Relaxed crystal structures

Ba2SnO4 (I4/mmm), relaxed in PBE:
{"group": "I4/mmm", "cell": {"a": 4.213, "c": 13.33}, "sites": [["Ba", "4e", 0, 0, 0.3542], ["Sn", "2a", 0, 0, 0], ["O", "4c", 0, 0.5, 0], ["O", "4e", 0, 0, 0.1566]]}

Ag2O3 (Fdd2), no spin, relaxed in PBE:
{"group": "Fdd2", "cell": {"a": 12.946, "b": 10.581, "c": 3.868}, "sites": [["Ag", "16b", 0.0465, 0.1333, 0.25], ["O", "16b", 0.1677, 0.016, 0.3763], ["O", "8a", 0, 0, 0.9271]]}

BaTaO2N (Pmma), no spin, relaxed in PBE:
{"group": "Pmma", "cell": {"a": 5.855, "b": 4.091, "c": 5.892}, "sites": [["Ba", "2e", 0.25, 0, 0.7355], ["Ta", "2f", 0.25, 0.5, 0.2295], ["N", "2b", 0, 0.5, 0], ["O", "2d", 0, 0.5, 0.5], ["O", "2e", 0.25, 0, 0.2576]]}
